Relaxed structures from a DFT study of these cases:
- bulk polar (Pca21) Hf0.5Zr0.5O2; ordered alloy, stress-free
- bulk bcc W; stress-free
- bulk bcc Mo; stress-free
- a shorted capacitor of polar (Pca21) Hf0.5Zr0.5O2 (001) on W(110) and under Mo(110); 8 cation planes thick, ordered alloy, bcc W and bcc Mo strained to fit the film, abrupt single-domain model

They can include metastable forms, forms that only their symmetry keeps from distorting, and reference structures, such as a clean host or a free molecule. Many lattices were held, and may come from another functional. Learned potentials proposed many of the starting structures, and made any amorphous part.

A periodic stack of film and electrode (24 Hf, 55 Mo, 96 O, 55 W and 24 Zr atoms), relaxed in r2SCAN+rVV10 with its third lattice vector free:
254
Lattice="5.2453 0 0 0.0046 15.1053 0 -1.9205 -5.8038 42.6482" pbc="T T T"
Hf 5.104 10.035 0.03
O 3.377 0.949 0.631
O 0.762 6.62 0.568
O 3.391 11.013 0.613
O 0.758 1.557 0.731
O 3.447 5.99 0.745
O 0.826 11.619 0.788
O 4.001 3.539 1.147
O 1.358 4.043 1.144
O 1.404 8.988 1.072
O 4.013 13.618 1.11
O 1.374 14.101 1.131
O 4.036 8.63 1.163
Zr 2.767 -0.034 2.42
Hf 0.156 2.62 2.444
Hf 0.153 7.612 2.41
Zr 2.748 10.033 2.427
Hf 0.158 12.721 2.448
Zr 2.781 4.933 2.472
O 1.911 6.665 3.111
O 4.519 11.021 3.147
O 4.539 0.939 3.167
O 1.917 1.651 3.164
O 4.546 5.966 3.192
O 1.896 11.705 3.197
O 1.166 9.012 3.643
O 3.851 3.591 3.711
O 1.201 3.992 3.707
O 3.814 8.652 3.674
O 3.833 13.685 3.68
O 1.198 14.074 3.694
Hf -0.187 10 4.946
Hf -0.191 -0.069 4.971
Zr 2.436 2.61 4.997
Hf -0.182 4.953 4.989
Zr 2.443 7.646 4.953
Zr 2.443 12.698 4.984
O 3.297 0.896 5.662
O 0.663 1.627 5.684
O 3.296 5.935 5.65
O 0.675 6.659 5.673
O 3.317 10.983 5.666
O 0.679 11.685 5.698
O 4.007 3.59 6.243
O 1.363 3.993 6.24
O 4.02 8.63 6.215
O 1.376 9.027 6.2
O 4.018 13.662 6.232
O 1.37 14.064 6.236
Zr 2.771 -0.058 7.514
Hf 0.148 2.63 7.51
Zr 2.77 4.974 7.51
Hf 0.153 7.665 7.485
Zr 2.772 10.009 7.49
Hf 0.154 12.702 7.502
O 4.549 0.918 8.192
O 1.921 1.67 8.165
O 4.544 5.965 8.188
O 1.917 6.701 8.166
O 4.53 11.013 8.227
O 1.907 11.712 8.209
O 1.197 -1.04 8.769
O 3.844 3.6 8.766
O 1.199 4.009 8.767
O 3.839 8.639 8.757
O 1.198 9.038 8.75
O 3.846 13.665 8.765
Hf -0.193 -0.07 10.03
Zr 2.423 2.628 10.038
Hf -0.199 4.964 10.027
Zr 2.432 7.647 10.026
Hf -0.182 9.993 10.015
Zr 2.448 12.695 10.044
O 3.264 0.877 10.655
O 0.639 1.658 10.683
O 3.271 5.924 10.676
O 0.638 6.694 10.69
O 3.333 10.99 10.765
O 0.685 11.671 10.778
O 4.01 -1.452 11.297
O 1.361 -1.043 11.289
O 3.985 3.591 11.293
O 1.34 4.018 11.292
O 4.014 8.639 11.297
O 1.367 9.035 11.299
Zr 2.773 -0.024 12.548
Hf 0.149 2.65 12.548
Hf 0.151 7.652 12.546
Zr 2.771 4.961 12.571
Zr 2.778 9.986 12.557
Hf 0.174 12.705 12.56
O 4.598 0.876 13.131
O 1.948 1.725 13.124
O 1.939 6.742 13.141
O 4.563 5.93 13.174
O 1.931 11.713 13.241
O 4.476 11.082 13.49
O 3.897 -1.429 13.81
O 1.248 -1.048 13.804
O 3.853 3.564 13.822
O 1.202 4.034 13.829
O 3.861 8.639 13.836
O 1.218 9.054 13.856
Hf -0.207 -0.03 15.029
Zr 2.551 12.699 15.045
Zr 2.371 2.657 15.092
Hf -0.25 4.952 15.082
Zr 2.382 7.57 15.077
Hf -0.182 9.912 15.123
O 3.198 0.852 15.498
O 0.58 1.703 15.563
O 3.164 5.817 15.553
O 0.559 6.713 15.657
O 1.035 11.486 15.773
O 1.339 -1.138 16.234
O 3.879 8.616 16.338
O 3.81 11.234 16.338
O 3.981 -1.354 16.409
O 3.894 3.539 16.383
O 1.185 4.06 16.397
O 1.298 8.951 16.48
Hf 0.179 12.575 17.333
Zr 2.678 0.046 17.512
Hf 0.084 2.619 17.571
Hf 0.032 7.665 17.63
Zr 2.747 9.904 17.649
Zr 2.724 4.783 17.664
O 2 1.937 17.823
O -0.672 0.794 17.917
O 4.07 6.165 18.033
O 1.426 6.32 18.402
O 1.65 11.462 18.389
O 1.122 -1.091 18.661
Mo -0.534 0.821 20.023
Mo 2.002 2.259 19.968
Mo 0.673 10.308 20.024
Mo 1.407 4.909 20.124
Mo 1.285 7.672 20.12
Mo 3.663 9.004 20.131
Mo 3.017 11.792 20.122
Mo 4.33 3.54 20.158
Mo 3.988 6.29 20.151
Mo -0.01 -1.975 20.265
Mo 2.405 -0.579 20.279
Mo 0.588 2.84 22.247
Mo 1.541 -2.679 22.291
Mo 3.912 -1.27 22.3
Mo 1.029 0.143 22.268
Mo 3.423 1.493 22.252
Mo 2.948 4.224 22.269
Mo 0.123 5.612 22.271
Mo 2.518 6.963 22.273
Mo -0.316 8.339 22.285
Mo 2.042 9.73 22.264
Mo -0.809 11.065 22.272
Mo 2.012 2.168 24.441
Mo -0.845 3.537 24.443
Mo 0.11 -1.961 24.46
Mo 2.475 -0.575 24.469
Mo -0.389 0.798 24.456
Mo 1.542 4.901 24.452
Mo 3.941 6.276 24.464
Mo 1.092 7.655 24.456
Mo 3.472 9.019 24.458
Mo 0.602 10.388 24.457
Mo 2.986 11.767 24.465
Mo 1.542 -2.649 26.64
Mo 3.926 -1.271 26.64
Mo 1.067 0.106 26.63
Mo 3.449 1.478 26.632
Mo 0.587 2.845 26.631
Mo 2.977 4.218 26.631
Mo 0.121 5.589 26.629
Mo 2.501 6.961 26.632
Mo -0.358 8.338 26.634
Mo 2.031 9.709 26.64
Mo -0.833 11.083 26.639
Mo 2.976 -3.335 28.818
Mo 0.115 -1.957 28.815
Mo 2.498 -0.582 28.816
Mo -0.368 0.788 28.817
Mo 2.021 2.163 28.817
Mo -0.838 3.534 28.819
Mo 1.545 4.904 28.82
Mo 3.934 6.277 28.816
Mo 1.075 7.646 28.82
Mo 3.458 9.017 28.82
Mo 0.597 10.392 28.814
W -0.837 -4.022 31.001
W 1.545 -2.647 30.997
W -1.316 -1.274 31.003
W 1.069 0.103 31.004
W 3.453 1.474 31.005
W 0.591 2.846 31.004
W 2.979 4.216 31.003
W 0.121 5.588 31.009
W 2.507 6.958 31.005
W -0.354 8.335 31.006
W 2.029 9.706 31.004
W 2.977 -3.337 33.193
W 0.111 -1.957 33.195
W 2.496 -0.585 33.199
W -0.365 0.792 33.205
W 2.025 2.162 33.208
W -0.836 3.532 33.215
W 1.551 4.902 33.21
W -1.31 6.275 33.204
W 1.076 7.646 33.212
W 3.457 9.018 33.2
W 0.597 10.393 33.2
W -0.839 -4.029 35.395
W 1.54 -2.649 35.389
W -1.319 -1.27 35.392
W 1.059 0.099 35.411
W 3.453 1.467 35.418
W 0.603 2.839 35.415
W 2.989 4.217 35.415
W 0.124 5.592 35.424
W 2.504 6.961 35.424
W -0.356 8.328 35.409
W 2.03 9.705 35.406
W 0.575 -4.728 37.591
W 2.987 -3.34 37.578
W 0.11 -1.977 37.582
W 2.481 -0.586 37.615
W -0.366 0.791 37.627
W -0.841 3.501 37.613
W 1.546 4.882 37.62
W 1.075 7.651 37.645
W 3.445 9.016 37.648
W 2.022 2.125 37.652
W -1.301 6.298 37.65
W 1.98 -5.316 39.738
W 1.501 -2.746 39.67
W -1.263 -1.242 39.678
W 3.042 4.234 39.747
W 0.213 5.54 39.69
W -0.929 -4.034 39.847
W 0.553 2.706 39.841
W -0.379 8.434 39.843
W 1.069 0.005 39.868
W 3.36 1.327 39.877
W 2.506 6.862 39.904
O -0.543 4.167 41.108
O 2.284 2.914 41.21
O 1.444 8.402 41.215
O -1.247 -2.453 41.37
O 1.365 -1.562 41.39
O -1.34 7.585 41.466
Zr 0.478 -3.188 42.549
Hf 3.113 -0.884 42.538
Zr 0.507 6.871 42.536
Zr 0.611 1.744 42.613
Hf 3.144 9.254 42.58

A periodic stack of film and electrode (24 Hf, 55 Mo, 96 O, 55 W and 24 Zr atoms), relaxed in r2SCAN+rVV10 with its third lattice vector free:
254
Lattice="5.2453 0 0 0.0046 15.1053 0 -2.2297 -3.0508 42.6704" pbc="T T T"
Hf 5.122 5.002 0.038
O 0.789 1.595 0.548
O 3.402 5.982 0.609
O 3.399 11.028 0.626
O 3.467 0.966 0.745
O 0.77 11.635 0.703
O 0.825 6.603 0.788
O 1.435 3.963 1.071
O 4.025 8.584 1.124
O 1.385 9.076 1.142
O 4.069 3.6 1.18
O 4.027 13.617 1.154
O 1.384 14.116 1.154
Hf 0.187 2.576 2.419
Zr 2.779 4.997 2.445
Zr 2.798 10.037 2.437
Hf 0.185 12.685 2.45
Zr 2.812 -0.095 2.487
Hf 0.182 7.684 2.471
O 1.947 1.639 3.104
O 4.551 5.975 3.141
O 1.95 11.73 3.15
O 4.584 0.92 3.18
O 1.93 6.683 3.183
O 4.572 11 3.162
O 1.201 3.983 3.645
O 3.851 3.606 3.68
O 3.864 8.645 3.691
O 1.232 9.047 3.703
O 3.888 13.654 3.712
O 1.237 14.063 3.708
Hf -0.151 -0.086 4.996
Zr 2.473 2.612 4.968
Hf -0.161 4.959 4.958
Zr 2.468 7.659 5
Hf -0.16 9.995 4.986
Zr 2.47 12.68 5.005
O 3.32 0.888 5.635
O 3.332 5.932 5.643
O 0.7 1.628 5.66
O 0.694 6.664 5.674
O 3.326 10.96 5.658
O 0.694 11.7 5.676
O 4.042 3.585 6.217
O 1.398 3.997 6.202
O 4.04 8.62 6.242
O 1.39 9.034 6.245
O 4.039 13.652 6.244
O 1.395 14.062 6.24
Zr 2.803 -0.066 7.515
Hf 0.185 2.632 7.491
Zr 2.804 4.974 7.502
Hf 0.188 7.664 7.515
Zr 2.809 9.999 7.528
Hf 0.184 12.692 7.517
O 1.953 1.667 8.15
O 4.582 0.918 8.176
O 4.58 5.954 8.186
O 1.955 6.701 8.167
O 4.582 10.982 8.2
O 1.958 11.733 8.161
O 3.883 3.593 8.75
O 1.235 4.006 8.746
O 3.888 8.62 8.779
O 1.243 9.037 8.786
O 3.884 13.661 8.766
O 1.242 14.071 8.764
Hf -0.158 -0.082 10.025
Zr 2.469 2.621 10.023
Hf -0.155 4.965 10.023
Zr 2.47 12.678 10.042
Zr 2.466 7.658 10.059
Hf -0.159 9.982 10.052
O 3.314 0.883 10.668
O 0.686 1.643 10.683
O 3.313 5.915 10.67
O 0.687 6.682 10.71
O 3.312 10.94 10.686
O 0.681 11.715 10.687
O 4.032 3.585 11.283
O 1.393 4.001 11.275
O 4.032 8.606 11.32
O 1.385 9.039 11.332
O 4.038 13.65 11.289
O 1.389 14.068 11.288
Zr 2.813 -0.079 12.548
Hf 0.189 2.627 12.525
Hf 0.192 12.683 12.547
Zr 2.812 4.977 12.556
Hf 0.205 7.665 12.582
Zr 2.829 10.004 12.595
O 1.995 11.773 13.141
O -0.648 0.899 13.19
O 1.96 1.668 13.161
O -0.619 5.904 13.173
O 1.997 6.734 13.178
O -0.611 10.931 13.184
O 3.904 3.562 13.825
O 1.258 3.996 13.801
O 3.898 13.636 13.813
O 1.248 14.081 13.819
O 3.929 8.592 13.862
O 1.282 9.055 13.9
Zr 2.46 2.562 15.046
Hf -0.162 4.922 15.036
Hf -0.186 -0.081 15.057
Zr 2.472 7.67 15.119
Hf -0.163 9.993 15.107
Zr 2.434 12.722 15.067
O 3.258 0.815 15.62
O 3.331 5.898 15.602
O 0.678 6.692 15.633
O 3.274 10.942 15.558
O 0.67 11.747 15.604
O 0.65 1.631 15.719
O 1.366 3.902 16.33
O 1.291 -0.975 16.392
O 3.968 3.609 16.408
O 3.966 8.69 16.408
O 4.003 13.615 16.369
O 1.327 8.976 16.548
Hf 0.147 2.646 17.55
Hf 0.046 7.529 17.525
Zr 2.785 10.161 17.544
Zr 2.851 -0.248 17.641
Zr 2.724 4.958 17.564
Hf 0.2 12.711 17.557
O -0.47 10.832 17.914
O 2.151 12.088 17.874
O 0.796 5.698 18
O 3.373 6.832 18.028
O 4.136 1.207 18.08
O 1.499 1.275 18.47
W 0.755 5.379 20
W -0.316 10.823 19.982
W 2.159 12.306 19.97
W 1.562 -0.101 20.148
W 4.092 1.296 20.138
W 1.357 2.68 20.131
W 3.236 6.823 20.051
W 3.682 4.028 20.177
W -0.762 13.642 20.156
W 0.292 8.176 20.307
W 2.627 9.509 20.29
W 3.091 -0.787 22.304
W 0.256 0.609 22.314
W 2.645 1.96 22.324
W -0.186 3.353 22.318
W 2.185 4.729 22.303
W -0.677 6.077 22.337
W 1.21 10.255 22.337
W 3.59 11.596 22.304
W 0.726 12.933 22.282
W 1.704 7.419 22.351
W 4.077 8.843 22.362
W -0.699 -1.457 24.511
W 1.682 -0.096 24.514
W -1.174 1.281 24.526
W 1.217 2.661 24.521
W 3.596 4.025 24.523
W 0.737 5.394 24.531
W 3.127 6.767 24.532
W 0.265 8.152 24.537
W 2.634 9.528 24.53
W -0.23 10.909 24.524
W 2.165 12.281 24.515
W 3.116 -0.775 26.725
W 0.258 0.601 26.723
W 2.64 1.967 26.726
W -0.221 3.345 26.731
W 2.165 4.714 26.735
W -0.697 6.091 26.729
W 1.685 7.465 26.735
W -1.176 8.839 26.735
W 1.207 10.216 26.732
W 3.591 11.589 26.722
W 0.732 12.964 26.726
W -0.703 -1.449 28.926
W 1.684 -0.079 28.933
W -1.177 1.289 28.93
W 1.207 2.659 28.935
W 3.592 4.032 28.932
W 0.732 5.405 28.934
W 3.114 6.779 28.932
W 0.251 8.153 28.93
W 2.639 9.528 28.927
W -0.224 10.906 28.925
W 2.158 12.28 28.931
Mo 0.725 -2.137 31.114
Mo 3.111 -0.763 31.12
Mo 0.251 0.608 31.121
Mo 2.638 1.981 31.122
Mo -0.222 3.349 31.123
Mo 2.163 4.721 31.118
Mo -0.699 6.098 31.122
Mo 1.684 7.467 31.118
Mo -1.177 8.844 31.108
Mo 1.207 10.216 31.111
Mo 3.592 11.596 31.113
Mo -0.705 -1.44 33.304
Mo 1.675 -0.073 33.308
Mo -1.187 1.301 33.321
Mo 1.204 2.674 33.31
Mo -1.656 4.042 33.308
Mo 0.732 5.413 33.312
Mo 3.117 6.782 33.293
Mo 0.257 8.162 33.299
Mo 2.637 9.535 33.294
Mo -0.227 10.914 33.288
Mo 2.159 12.285 33.293
Mo 0.718 -2.13 35.48
Mo 3.102 -0.765 35.491
Mo 0.256 0.614 35.483
Mo 2.644 1.988 35.49
Mo -0.228 3.364 35.505
Mo 2.156 4.734 35.495
Mo -0.698 6.1 35.474
Mo 1.689 7.474 35.476
Mo -1.177 8.841 35.458
Mo 1.205 10.23 35.458
Mo -1.652 11.607 35.461
Mo 0.237 8.149 37.629
Mo 2.661 9.537 37.625
Mo -0.215 10.897 37.629
Mo -0.709 -1.427 37.679
Mo 1.673 -0.113 37.705
Mo -1.205 1.265 37.661
Mo 1.182 2.651 37.686
Mo -1.644 4.082 37.71
Mo 0.727 5.43 37.692
Mo 3.098 6.785 37.705
Mo 2.146 12.299 37.666
Mo -0.127 3.308 39.716
Mo 1.183 10.127 39.665
Mo -1.569 11.649 39.681
Mo 2.681 1.98 39.763
Mo 1.644 7.566 39.768
Mo 0.757 -2.243 39.916
Mo 2.969 -0.919 39.946
Mo 0.201 0.493 39.869
Mo 2.124 4.639 39.931
Mo -0.709 6.284 39.893
Mo -1.269 8.829 39.884
O -0.902 1.946 41.13
O 1.909 0.666 41.261
O 1.15 6.135 41.257
O -1.511 10.414 41.387
O 1.081 11.267 41.423
O -1.597 5.29 41.467
Zr 0.348 -0.513 42.642
Zr 0.209 4.605 42.59
Hf 2.842 6.952 42.61
Zr 0.197 9.661 42.59
Hf 2.832 11.936 42.572
